Relaxed structures: R-3 MgTiO3(0001) on P63mc CdSe(0001)B

3 cells of MgTiO3(0001) on 4 of CdSe(0001)B, with [1-100] along [11-20]; the film is strained by −0.9% and −0.9% in the plane and +0.8% along its normal. The learned potential PET-MAD placed the film on the substrate, for up to three pairs of terminations. DFT then relaxed up to 6 Å on each side of the interface, with the rest of the substrate held and the rest of the film rigid, and the same atoms of each slab alone.

The interface (28 Cd, 24 Mg, 72 O, 28 Se and 24 Ti atoms), relaxed in r2SCAN+rVV10:
176
Lattice="8.6569 0 0 4.3285 7.4971 0 0 0 56" pbc="T T F"
Se 6.492 0.997 7.558
Se 2.164 1.26 7.597
Cd 4.493 2.607 7.567
Cd 8.494 2.604 7.57
Se 4.094 5.141 7.567
Se 8.878 5.14 7.567
Cd 6.485 6.068 7.573
Cd 6.494 1.196 10.19
Cd 4.28 5.027 10.199
Cd 8.703 5.027 10.198
Cd 2.165 1.254 10.272
Se 4.347 2.511 11.102
Se 8.636 2.511 11.102
Se 6.49 6.231 11.103
Se 10.819 6.251 11.167
Cd 4.329 2.499 13.768
Cd 8.657 2.499 13.768
Cd 6.493 6.248 13.768
Cd 10.821 6.248 13.768
Se 2.164 1.25 14.64
Se 6.493 1.25 14.64
Se 4.329 4.998 14.64
Se 8.657 4.998 14.64
Cd 2.164 1.25 17.292
Cd 6.493 1.25 17.292
Cd 4.329 4.998 17.292
Cd 8.657 4.998 17.292
Se 4.329 2.499 18.164
Se 8.657 2.499 18.164
Se 6.493 6.248 18.164
Se 10.821 6.248 18.164
Cd 4.329 2.499 20.817
Cd 8.657 2.499 20.817
Cd 6.493 6.248 20.817
Cd 10.821 6.248 20.817
Se 2.164 1.25 21.688
Se 6.493 1.25 21.688
Se 4.329 4.998 21.688
Se 8.657 4.998 21.688
Cd 2.164 1.25 24.341
Cd 6.493 1.25 24.341
Cd 4.329 4.998 24.341
Cd 8.657 4.998 24.341
Se 4.336 2.511 25.164
Se 8.66 2.483 25.161
Se 10.801 6.25 25.165
Se 6.487 6.247 25.319
Cd 8.559 2.271 27.766
Cd 4.51 2.549 27.774
Cd 10.611 6.402 27.773
Cd 6.434 6.239 28.01
Se 2.314 1.337 28.75
Se 8.592 4.787 28.747
Se 4.105 5.101 28.759
Se 6.46 1.245 28.916
Cd 10.754 3.741 30.201
Mg 3.521 1.147 31.26
Mg 7.781 3.797 31.252
Mg 12.275 6.284 31.258
O 5.122 0.371 31.933
O 7.817 0.559 31.935
O 6.308 2.802 31.933
O 9.421 2.914 31.862
O 3.467 3.009 31.871
O 10.691 5.304 31.866
O 1.965 0.293 31.966
O 5.134 5.365 31.969
O 7.815 5.572 31.962
Ti 9.284 1.243 32.759
Ti 4.988 3.732 32.761
Ti 9.303 6.255 32.757
Ti 6.414 1.241 33.24
Ti 10.747 3.744 33.324
Ti 6.413 6.244 33.27
O 7.923 1.949 34.131
O 1.935 2.103 34.145
O 5.051 2.197 34.133
O 3.583 4.432 34.148
O 9.398 4.695 34.143
O 10.6 7.083 34.133
O 6.249 4.58 34.153
O 7.937 6.929 34.152
O 5.059 7.217 34.154
Mg 3.534 1.236 35.066
Mg 7.848 3.743 35.065
Mg 12.19 6.251 35.066
Mg 9.295 1.244 35.642
Mg 4.975 3.739 35.643
Mg 9.303 6.247 35.641
O 7.762 0.268 36.554
O 2.258 0.401 36.554
O 4.896 0.566 36.553
O 3.433 2.767 36.554
O 6.587 2.9 36.554
O 9.224 3.065 36.553
O 7.762 5.266 36.554
O 10.915 5.399 36.554
O 4.896 5.564 36.553
Ti 6.415 1.244 37.378
Ti 10.743 3.743 37.378
Ti 6.415 6.242 37.378
Ti 3.529 1.244 37.978
Ti 7.858 3.743 37.978
Ti 12.186 6.242 37.978
O 5.05 1.923 38.801
O 7.685 2.089 38.802
O 2.181 2.222 38.801
O 9.378 4.422 38.801
O 3.356 4.588 38.802
O 6.509 4.721 38.801
O 5.05 6.921 38.801
O 7.685 7.087 38.802
O 10.838 7.22 38.801
Mg 9.3 1.245 39.704
Mg 4.972 3.744 39.704
Mg 9.3 6.243 39.704
Mg 6.415 1.244 40.291
Mg 10.743 3.743 40.291
Mg 6.415 6.242 40.291
O 4.876 0.268 41.192
O 8.029 0.401 41.193
O 2.01 0.566 41.191
O 9.205 2.767 41.192
O 3.701 2.9 41.193
O 6.338 3.065 41.191
O 4.876 5.266 41.192
O 8.029 5.399 41.193
O 10.667 5.564 41.191
Ti 3.529 1.244 42.016
Ti 7.857 3.743 42.016
Ti 12.186 6.242 42.016
Ti 9.3 1.244 42.616
Ti 4.972 3.743 42.616
Ti 9.3 6.242 42.616
O 2.164 1.923 43.439
O 4.799 2.089 43.44
O 7.952 2.222 43.439
O 6.493 4.422 43.439
O 9.127 4.588 43.44
O 3.624 4.721 43.439
O 10.821 6.921 43.439
O 4.799 7.087 43.44
O 7.952 7.22 43.439
Mg 6.415 1.245 44.37
Mg 10.743 3.744 44.37
Mg 6.415 6.243 44.37
Mg 3.529 1.245 44.907
Mg 7.858 3.744 44.907
Mg 12.186 6.243 44.907
O 2.014 0.298 45.863
O 5.107 0.406 45.863
O 7.796 0.53 45.862
O 6.343 2.797 45.863
O 9.435 2.905 45.863
O 3.467 3.029 45.862
O 10.671 5.296 45.863
O 5.107 5.404 45.863
O 7.796 5.528 45.862
Ti 9.299 1.244 46.736
Ti 4.97 3.743 46.736
Ti 9.299 6.242 46.736
Ti 6.414 1.243 47.238
Ti 10.742 3.742 47.238
Ti 6.414 6.241 47.238
O 7.908 1.895 48.079
O 1.904 2.123 48.08
O 5.101 2.211 48.078
O 3.58 4.394 48.079
O 6.233 4.622 48.08
O 9.43 4.71 48.078
O 7.908 6.893 48.079
O 10.561 7.121 48.08
O 5.101 7.209 48.078
Mg 3.528 1.242 48.456
Mg 7.857 3.741 48.456
Mg 12.185 6.241 48.456

The strained slab of R-3 MgTiO3(0001) alone (24 Mg, 72 O and 24 Ti atoms), relaxed in r2SCAN+rVV10:
120
Lattice="8.6569 0 0 4.3285 7.4971 0 0 0 30.24" pbc="T T F"
Mg 3.519 1.244 6.714
Mg 7.848 3.743 6.717
Mg 12.176 6.242 6.716
O 1.943 0.276 7.034
O 5.145 0.362 7.033
O 7.798 0.593 7.034
O 6.271 2.775 7.035
O 9.473 2.861 7.034
O 3.469 3.092 7.033
O 10.6 5.274 7.034
O 5.145 5.36 7.034
O 7.798 5.591 7.035
Ti 9.291 1.242 7.879
Ti 4.961 3.743 7.88
Ti 9.291 6.242 7.88
Ti 6.405 1.245 8.369
Ti 10.732 3.742 8.369
Ti 6.406 6.241 8.37
O 7.911 1.958 9.252
O 1.942 2.08 9.251
O 5.032 2.19 9.252
O 3.582 4.457 9.251
O 6.271 4.58 9.251
O 9.361 4.689 9.252
O 7.911 6.957 9.252
O 10.599 7.079 9.251
O 5.032 7.188 9.251
Mg 3.519 1.243 10.21
Mg 7.847 3.742 10.21
Mg 12.176 6.242 10.209
Mg 9.29 1.243 10.754
Mg 4.962 3.742 10.755
Mg 9.29 6.241 10.755
O 7.752 0.267 11.678
O 2.248 0.4 11.679
O 4.886 0.565 11.678
O 3.424 2.766 11.678
O 6.577 2.899 11.679
O 9.214 3.064 11.678
O 7.752 5.265 11.678
O 10.905 5.398 11.679
O 4.886 5.563 11.678
Ti 6.404 1.243 12.502
Ti 10.733 3.742 12.502
Ti 6.404 6.241 12.502
Ti 3.519 1.243 13.103
Ti 7.848 3.742 13.103
Ti 12.176 6.241 13.103
O 5.04 1.922 13.925
O 7.675 2.088 13.926
O 2.171 2.221 13.925
O 9.368 4.421 13.925
O 3.346 4.587 13.926
O 6.499 4.72 13.925
O 5.04 6.92 13.925
O 7.675 7.086 13.926
O 10.828 7.219 13.925
Mg 9.29 1.244 14.828
Mg 4.962 3.743 14.828
Mg 9.29 6.242 14.828
Mg 6.404 1.243 15.415
Mg 10.733 3.742 15.415
Mg 6.404 6.241 15.415
O 4.866 0.267 16.316
O 8.019 0.4 16.317
O 2 0.565 16.316
O 9.195 2.766 16.316
O 3.691 2.899 16.317
O 6.329 3.064 16.316
O 4.866 5.265 16.316
O 8.019 5.398 16.317
O 10.657 5.563 16.316
Ti 3.519 1.243 17.14
Ti 7.847 3.742 17.14
Ti 12.176 6.241 17.14
Ti 9.29 1.243 17.741
Ti 4.962 3.742 17.741
Ti 9.29 6.241 17.741
O 2.154 1.922 18.563
O 4.789 2.088 18.564
O 7.942 2.221 18.563
O 6.483 4.421 18.563
O 9.117 4.587 18.564
O 3.614 4.72 18.563
O 10.811 6.92 18.563
O 4.789 7.086 18.564
O 7.942 7.219 18.563
Mg 6.405 1.244 19.495
Mg 10.733 3.743 19.495
Mg 6.405 6.242 19.495
Mg 3.519 1.244 20.031
Mg 7.847 3.743 20.031
Mg 12.176 6.242 20.031
O 2.004 0.297 20.987
O 5.097 0.405 20.987
O 7.786 0.529 20.986
O 6.333 2.796 20.987
O 9.425 2.904 20.987
O 3.457 3.028 20.986
O 10.661 5.295 20.987
O 5.097 5.403 20.987
O 7.786 5.527 20.986
Ti 9.289 1.243 21.861
Ti 4.96 3.742 21.861
Ti 9.289 6.241 21.861
Ti 6.404 1.242 22.362
Ti 10.732 3.741 22.362
Ti 6.404 6.24 22.362
O 7.898 1.894 23.203
O 1.894 2.122 23.204
O 5.091 2.21 23.202
O 3.57 4.393 23.203
O 6.223 4.621 23.204
O 9.42 4.709 23.202
O 7.898 6.892 23.203
O 10.551 7.12 23.204
O 5.091 7.208 23.202
Mg 3.518 1.241 23.58
Mg 7.847 3.74 23.58
Mg 12.175 6.239 23.58

The interface (28 Cd, 24 Mg, 72 O, 28 Se and 24 Ti atoms), relaxed in r2SCAN+rVV10:
176
Lattice="8.6569 0 0 4.3285 7.4971 0 0 0 60.48" pbc="T T F"
Se 6.383 1.331 7.808
Cd 6.482 1.27 10.211
Cd 2.161 1.371 11.703
Cd 4.221 4.948 11.71
Cd 8.777 4.93 11.7
Se 4.492 2.409 11.833
Se 8.476 2.395 11.821
Se 6.501 6.246 11.782
Se 10.818 6.468 11.817
Cd 4.355 2.484 14.513
Cd 8.631 2.483 14.509
Cd 6.494 6.247 14.494
Cd 10.822 6.278 14.506
Se 2.164 1.25 15.343
Se 6.493 1.25 15.343
Se 4.329 4.998 15.343
Se 8.657 4.998 15.343
Cd 2.164 1.25 17.996
Cd 6.493 1.25 17.996
Cd 4.329 4.998 17.996
Cd 8.657 4.998 17.996
Se 4.329 2.499 18.867
Se 8.657 2.499 18.867
Se 6.493 6.248 18.867
Se 10.821 6.248 18.867
Cd 4.329 2.499 21.52
Cd 8.657 2.499 21.52
Cd 6.493 6.248 21.52
Cd 10.821 6.248 21.52
Se 2.164 1.25 22.392
Se 6.493 1.25 22.392
Se 4.329 4.998 22.392
Se 8.657 4.998 22.392
Cd 2.164 1.25 25.044
Cd 6.493 1.25 25.044
Cd 4.329 4.998 25.044
Cd 8.657 4.998 25.044
Se 4.329 2.499 25.916
Se 8.657 2.499 25.916
Se 6.493 6.248 25.916
Se 10.821 6.248 25.916
Cd 8.58 2.448 28.574
Cd 4.317 2.594 28.574
Cd 6.569 6.211 28.573
Cd 10.819 6.246 28.576
Se 2.163 1.252 29.284
Se 6.404 1.239 29.504
Se 8.707 4.932 29.507
Se 4.361 5.082 29.515
Cd 2.165 1.266 31.904
Cd 6.262 1.76 32.131
Cd 8.338 4.561 32.139
Cd 4.889 4.957 32.149
Se 8.62 2.177 33.045
Se 4.059 2.703 33.05
Se 6.807 6.404 33.052
Mg 7.979 1.294 35.678
Mg 3.605 3.723 35.683
Mg 7.897 6.296 35.682
O 6.384 0.326 36.013
O 0.922 0.364 36.035
O 3.574 0.65 36.036
O 1.999 2.802 36.036
O 9.533 5.398 36.013
O 3.565 5.589 36.013
O 5.247 2.903 36.1
O 7.869 3.126 36.099
O 6.365 5.285 36.1
Ti 5.069 1.272 36.904
Ti 9.369 3.786 36.904
Ti 5.043 6.255 36.904
Ti 10.822 6.27 37.346
Ti 2.165 1.272 37.383
Ti 6.493 3.771 37.431
O 10.689 4.619 38.246
O 12.319 6.98 38.246
O 9.459 7.212 38.246
O 3.668 1.982 38.268
O 6.354 2.1 38.296
O 9.456 2.219 38.268
O 8.011 4.486 38.296
O 5.116 4.728 38.296
O 6.357 7.113 38.268
Mg 7.94 1.266 39.225
Mg 3.601 3.772 39.225
Mg 7.94 6.277 39.225
Mg 5.053 1.275 39.778
Mg 9.376 3.772 39.778
Mg 5.052 6.267 39.778
O 3.513 0.296 40.695
O 6.666 0.429 40.696
O 0.646 0.594 40.695
O 7.841 2.795 40.695
O 2.337 2.928 40.696
O 4.975 3.093 40.695
O 3.513 5.294 40.695
O 6.666 5.427 40.696
O 9.303 5.592 40.695
Ti 2.165 1.272 41.519
Ti 6.494 3.771 41.519
Ti 10.822 6.27 41.519
Ti 7.937 1.272 42.12
Ti 3.608 3.771 42.12
Ti 7.937 6.27 42.12
O 9.457 1.951 42.942
O 3.435 2.117 42.943
O 6.588 2.25 42.942
O 5.129 4.45 42.942
O 7.764 4.616 42.943
O 10.917 4.749 42.942
O 9.457 6.949 42.942
O 12.092 7.115 42.943
O 6.588 7.248 42.942
Mg 5.051 1.272 43.845
Mg 9.379 3.772 43.845
Mg 5.051 6.271 43.845
Mg 2.165 1.272 44.432
Mg 6.494 3.771 44.432
Mg 10.822 6.27 44.432
O 0.627 0.296 45.333
O 3.78 0.429 45.334
O 6.418 0.594 45.333
O 4.955 2.795 45.333
O 8.109 2.928 45.334
O 2.089 3.093 45.333
O 9.284 5.294 45.333
O 3.78 5.427 45.334
O 6.418 5.592 45.333
Ti 7.936 1.272 46.157
Ti 3.608 3.771 46.157
Ti 7.936 6.27 46.157
Ti 5.051 1.272 46.758
Ti 9.38 3.771 46.758
Ti 5.051 6.27 46.758
O 6.572 1.951 47.58
O 9.207 2.117 47.581
O 3.703 2.25 47.58
O 10.9 4.45 47.58
O 4.878 4.616 47.581
O 8.031 4.749 47.58
O 6.572 6.949 47.58
O 9.207 7.115 47.581
O 12.36 7.248 47.58
Mg 2.165 1.273 48.512
Mg 6.494 3.772 48.512
Mg 10.822 6.271 48.512
Mg 7.937 1.273 49.048
Mg 3.608 3.772 49.048
Mg 7.937 6.271 49.048
O 6.422 0.326 50.004
O 0.857 0.434 50.004
O 3.546 0.558 50.003
O 2.093 2.825 50.004
O 5.186 2.933 50.004
O 7.875 3.057 50.003
O 6.422 5.324 50.004
O 9.514 5.432 50.004
O 3.546 5.556 50.003
Ti 5.049 1.272 50.878
Ti 9.378 3.771 50.878
Ti 5.049 6.27 50.878
Ti 2.164 1.271 51.379
Ti 6.493 3.77 51.379
Ti 10.821 6.269 51.379
O 3.659 1.923 52.22
O 6.312 2.151 52.221
O 9.509 2.239 52.219
O 7.987 4.422 52.22
O 10.64 4.65 52.221
O 5.181 4.738 52.219
O 12.316 6.921 52.22
O 6.312 7.149 52.221
O 9.509 7.237 52.219
Mg 7.936 1.27 52.597
Mg 3.607 3.769 52.597
Mg 7.936 6.269 52.597
